Relaxed structures: amorphous Si50La40Zr10 oxide

A learned potential made each cell by melting and quenching, and DFT then relaxed it at 0 K.

A cell of the glass, with its volume free (La14O63Si18Zr3), relaxed in r2SCAN+rVV10:
98
Lattice="11.1338 0 0 0 11.1338 0 0 0 11.1338" pbc="T T T"
O 5.724 9.1 0.037
O 2.688 1.047 0.146
O 5.871 1.256 0.09
O 1.232 4.143 0.062
Si 5.234 5.096 0.309
O 9.56 3.911 0.377
Si 10.93 4.793 0.409
O 6.714 4.496 0.453
Si 9.076 10.916 0.485
Zr 2.678 3.103 1.105
O 7.979 7.144 1.083
O 7.819 10.28 1.244
La 3.559 10.046 1.32
O 9.571 0.947 1.549
Si 5.677 1.521 1.673
O 4.599 5.589 1.707
O 1.68 8.982 1.67
O 4.512 2.629 1.901
Zr 6.98 8.623 1.851
O 1.332 1.999 2.14
O 7.185 2.106 2.105
O 10.973 5.166 2.066
La 8.437 4.999 2.318
O 5.091 8.01 2.501
O 5.301 0.199 2.563
Si 8.604 1.54 2.712
O 2.327 4.427 2.751
Si 5.113 6.449 2.96
Si 1.05 5.314 3.174
O 2.527 10.942 3.3
Si 1.777 1.254 3.458
O 9.157 2.805 3.545
O 6.55 5.889 3.468
O 1.282 6.83 3.555
O 7.434 8.973 3.795
O 8.296 0.393 3.873
O 10.048 9.506 3.987
La 1.114 9.012 4.068
O 4.097 6.245 4.232
O 2.875 2.07 4.326
Si 8.585 9.933 4.387
O 0.521 0.956 4.498
O 9.275 5.817 4.549
O 0.558 4.637 4.653
La 4.428 0.22 4.952
O 3.498 8.849 5.137
La 3.156 4.014 5.39
Si 4.139 7.396 5.437
Si 10.468 5.329 5.502
La 9.055 1.808 5.76
O 5.711 7.554 5.819
La 7.189 5.593 5.9
O 8.29 10.107 6.007
Si 0.981 0.877 6.085
O 7.151 3.11 6.092
O 4.675 2.259 6.176
O 2.328 0.048 6.301
O 9.735 4.157 6.432
O 1.091 2.467 6.538
O 11.02 6.334 6.637
O 3.317 6.649 6.599
O 0.843 8.783 6.666
O 10.767 0.375 6.782
O 5.418 10.336 6.912
Zr 6.872 8.901 7.001
Si 5.826 2.986 7.066
O 5.314 4.559 7.201
O 7.761 7.095 7.455
Si 0.372 7.557 7.598
La 2.977 9.311 7.683
O 2.625 3.958 7.789
Si 1.359 3.031 8.064
Si 9.713 3.826 8.07
O 9.234 2.291 8.167
O 6.232 2.241 8.449
O 0.121 3.959 8.556
O 1.606 7.21 8.622
O 10.331 8.074 8.632
La 9.953 10.477 8.649
La 3.581 5.749 8.73
O 5.131 8.277 8.667
O 7.713 9.509 8.73
O 8.661 4.758 8.84
O 1.57 1.78 9.033
O 3.669 11.11 9.13
La 5.988 11.104 9.328
O 1.294 10.372 9.57
La 8.493 6.98 9.706
Si 2.29 0.53 9.797
O 8.582 0.571 10.267
La 7.787 2.82 10.297
Si 4.922 8.031 10.258
O 5.462 6.464 10.463
O 3.344 8.119 10.578
O 4.053 4.264 10.719
O 10.618 6.216 10.817
La 0.827 8.218 10.898
O 10.1 9.794 11.075

A cell of the glass, with its volume free (La14O63Si17Zr4), relaxed in r2SCAN+rVV10:
98
Lattice="11.2024 0 0 0 11.2024 0 0 0 11.2024" pbc="T T T"
O 3.969 4.617 0.189
O 7.552 6.743 0.212
O 9.553 0.215 0.383
O 1.409 5.725 0.38
O 10.888 9.222 0.432
La 3.472 9.757 0.583
Zr 5.851 0.97 0.968
O 7.879 2.088 0.975
O 2.168 2.808 1.131
O 8.538 9.139 1.214
Si 0.59 2.798 1.324
O 10.118 6.379 1.277
Si 9.806 10.124 1.287
La 8.035 4.501 1.401
Si 0.355 5.713 1.564
O 5.576 10.359 1.599
O 11.04 4.145 1.874
O 0.058 1.573 2.192
O 5.523 2.632 2.175
La 6.616 8.042 2.206
La 3.23 4.626 2.415
O 4.315 7.678 2.578
O 6.781 5.805 2.746
O 10.327 10.487 2.79
O 1.171 6.132 2.901
O 2.431 9.431 2.885
Si 10.554 0.82 3.408
Si 3.65 8.674 3.646
O 9.079 1.401 3.698
Si 5.424 2.635 3.799
O 10.115 7.635 3.792
O 1.783 3.435 3.92
O 8.847 4.084 4.012
O 4.51 1.298 4.08
O 4.776 4.048 4.222
O 4.679 9.824 4.215
O 7.581 8.305 4.371
O 6.864 2.508 4.547
La 0.699 9.053 4.55
O 0.28 0.734 4.72
Si 8.51 2.616 4.656
La 11.041 5.352 4.713
La 6.821 5.46 4.993
Si 9.051 7.91 4.956
O 3.06 7.975 5.032
Si 4.438 0.002 5.057
Zr 1.872 2.269 5.456
O 2.887 0.075 5.641
O 5.45 7.287 5.734
O 0.567 7.155 5.816
O 8.841 6.575 5.916
O 9.528 9.156 5.959
O 9.067 2.415 6.133
Si 3.931 7.221 6.249
O 5.549 11.182 6.185
O 3.594 2.562 6.437
O 0.881 3.886 6.372
O 3.403 5.715 6.497
La 6.955 9.251 6.648
O 1.198 9.805 6.879
O 6.257 4.365 7.076
Si 2.144 11.078 7.174
La 9.93 0.571 7.292
O 1.185 1.216 7.29
Zr 4.312 4.144 7.378
O 7.846 11.097 7.623
O 3.804 7.962 7.73
La 10.995 7.975 7.78
Si 0.881 4.285 7.944
O 3.197 0.073 8.369
La 5.757 0.808 8.396
O 0.608 5.81 8.351
O 6.357 7.547 8.418
O 10.902 3.305 8.537
O 2.319 3.95 8.645
O 5.48 9.837 8.676
La 7.457 5.625 8.924
Si 5 8.327 8.868
O 4.802 5.39 9.108
O 10.725 10.233 9.13
O 9.221 7.31 9.212
O 4.646 2.888 9.304
O 9.089 1.934 9.674
La 2.587 6.318 9.776
O 1.315 8.408 9.845
La 2.423 1.806 9.946
Si 10.108 3.217 9.937
Si 5.008 4.213 10.254
O 4.315 8.066 10.321
Si 0.554 9.782 10.27
O 9.305 4.504 10.389
O 7.036 0.466 10.496
O 6.559 4.151 10.651
O 1.572 10.893 10.863
Si 8.416 1.174 10.963
O 0.027 2.625 10.976
O 4.232 0.757 11.093
Zr 9.261 7.575 11.134

A cell of the glass, with its volume free (La14O63Si17Zr4), relaxed in r2SCAN+rVV10:
98
Lattice="11.0828 0 0 0 11.0828 0 0 0 11.0828" pbc="T T T"
O 10.595 4.384 0.153
O 4.989 0.281 0.713
O 7.65 0.567 0.798
La 7.154 9.107 0.791
La 2.651 0.479 1.015
La 4.696 4.238 1.034
O 8.663 7.244 1.118
O 0.226 8.453 1.143
Si 9.247 0.723 1.231
La 2.538 7.506 1.206
O 1.916 4.128 1.306
O 6.843 2.991 1.509
O 5.037 8.374 1.477
O 9.405 10.282 1.827
Zr 6.126 1.179 2.105
O 9.441 2.066 2.151
Si 10.834 9.55 2.202
O 0.827 10.706 2.468
O 7.928 5.191 2.561
O 4.079 5.803 2.643
Si 8.779 6.555 2.586
O 4.708 2.584 2.825
O 3.317 9.812 2.848
Si 4.776 9.116 2.895
O 2.41 1.645 3.225
O 10.286 6.308 3.183
O 5.986 10.205 3.152
La 0.482 3.342 3.294
Zr 7.914 3.364 3.508
O 8.056 7.753 3.529
O 10.423 8.907 3.68
O 7.173 1.437 3.824
O 2.279 7.17 3.793
Si 3.84 6.573 4.025
Si 3.723 2.149 4.05
O 4.813 7.948 4.077
O 9.585 3.697 4.447
Si 8.965 8.745 4.46
Zr 0.489 6.943 4.715
La 1.937 10.746 4.703
O 4.43 0.871 4.82
O 0.448 1.581 4.916
O 8.235 10.049 4.948
O 0.846 5.029 4.975
O 3.351 3.264 5.153
O 7.007 3.882 5.211
Zr 6.409 11.063 5.186
O 4.178 5.858 5.431
O 9.502 7.731 5.681
O 0.864 8.925 5.711
O 9.262 1.577 6.371
Si 10.938 1.677 6.41
O 3.32 8.711 6.363
O 5.866 9.742 6.414
La 5.241 3.736 6.609
La 9.003 4.259 6.656
La 5.315 7.668 6.722
O 1.393 6.815 6.828
O 6.685 1.287 6.948
Si 1.846 8.377 6.897
La 1.995 4.556 6.979
O 0.083 3.142 7.095
O 0.465 0.441 7.223
Si 9.449 7.719 7.34
Si 8.2 1.271 7.56
O 6.89 5.126 7.62
O 9.706 6.185 7.718
O 7.928 8.294 7.767
O 4.046 5.649 8.142
O 3.43 2.636 8.16
O 10.457 8.601 8.184
O 8.583 10.894 8.21
O 1.821 9.111 8.383
O 8.308 2.446 8.647
Si 7.933 9.528 8.888
O 3.878 10.756 8.934
O 4.068 8.074 9.124
Si 6.867 5.221 9.25
Si 3.145 9.406 9.33
La 0.002 10.686 9.263
La 5.474 1.009 9.535
Si 4.392 6.501 9.467
Si 2.614 2.502 9.567
O 6.041 6.608 9.589
O 6.525 9.882 9.567
O 1.725 3.905 9.691
O 1.66 1.242 9.938
O 6.149 3.93 9.944
O 8.341 5.343 9.894
O 8.876 9.127 10.153
La 10.091 6.942 10.348
O 3.754 2.416 10.759
O 1.185 6.235 10.794
O 2.511 9.472 10.825
La 8.62 3.247 10.919
O 3.823 6.048 10.878
O 10.056 0.973 10.951
Si 1.113 4.619 11.072
